Relaxed crystal structures

Cs2Te (Pnma), relaxed in PBE:
{"group": "Pnma", "cell": {"a": 9.619, "b": 5.88, "c": 11.618}, "sites": [["Te", "4c", 0.2532, 0.25, 0.1135], ["Cs", "4c", 0.8551, 0.25, 0.0729], ["Cs", "4c", 0.4738, 0.25, 0.8292]]}

Cs3Sb (Fm-3m), relaxed in PBE:
{"group": "Fm-3m", "cell": {"a": 9.338}, "sites": [["Sb", "4a", 0, 0, 0], ["Cs", "4b", 0.5, 0.5, 0.5], ["Cs", "8c", 0.25, 0.25, 0.25]]}

Cs3Sb (Pm-3m), relaxed in PBE:
{"group": "Pm-3m", "cell": {"a": 7.612}, "sites": [["Sb", "1a", 0, 0, 0], ["Cs", "3d", 0.5, 0, 0]]}

Cs4Te (Pm-3m), relaxed in PBE:
{"group": "Pm-3m", "cell": {"a": 7.617}, "sites": [["Te", "1a", 0, 0, 0], ["Cs", "3d", 0.5, 0, 0], ["Cs", "1b", 0.5, 0.5, 0.5]]}

Cs2Te (P42/mnm), relaxed in PBE:
{"group": "P4_2/mnm", "cell": {"a": 8.545, "c": 6.078}, "sites": [["Te", "2a", 0, 0, 0], ["Cs", "4f", 0.313, 0.313, 0]]}

Cs3Sb (P63/m), relaxed in PBE:
{"group": "P6_3/m", "cell": {"a": 10.05, "c": 6.128}, "sites": [["Sb", "2c", "1/3", "2/3", 0.25], ["Cs", "6h", 0.4066, 0.3148, 0.25]]}

Cs6NaSbTe (P-6), relaxed in PBE:
{"group": "P-6", "cell": {"a": 10.427, "c": 5.9}, "sites": [["Cs", "3j", 0.0852, 0.4302, 0], ["Cs", "3k", 0.3862, 0.3003, 0.5], ["Na", "1a", 0, 0, 0], ["Sb", "1d", "1/3", "2/3", 0.5], ["Te", "1e", "2/3", "1/3", 0]]}

Cs6RbSbTe (P-6), relaxed in PBE:
{"group": "P-6", "cell": {"a": 10.897, "c": 5.862}, "sites": [["Cs", "3j", 0.0907, 0.4441, 0], ["Cs", "3k", 0.4079, 0.3168, 0.5], ["Rb", "1a", 0, 0, 0], ["Sb", "1d", "1/3", "2/3", 0.5], ["Te", "1e", "2/3", "1/3", 0]]}

Cs6NaBiTe (P-6), relaxed in PBE:
{"group": "P-6", "cell": {"a": 10.482, "c": 5.97}, "sites": [["Cs", "3j", 0.0815, 0.4286, 0], ["Cs", "3k", 0.3863, 0.2961, 0.5], ["Na", "1a", 0, 0, 0], ["Bi", "1d", "1/3", "2/3", 0.5], ["Te", "1e", "2/3", "1/3", 0]]}
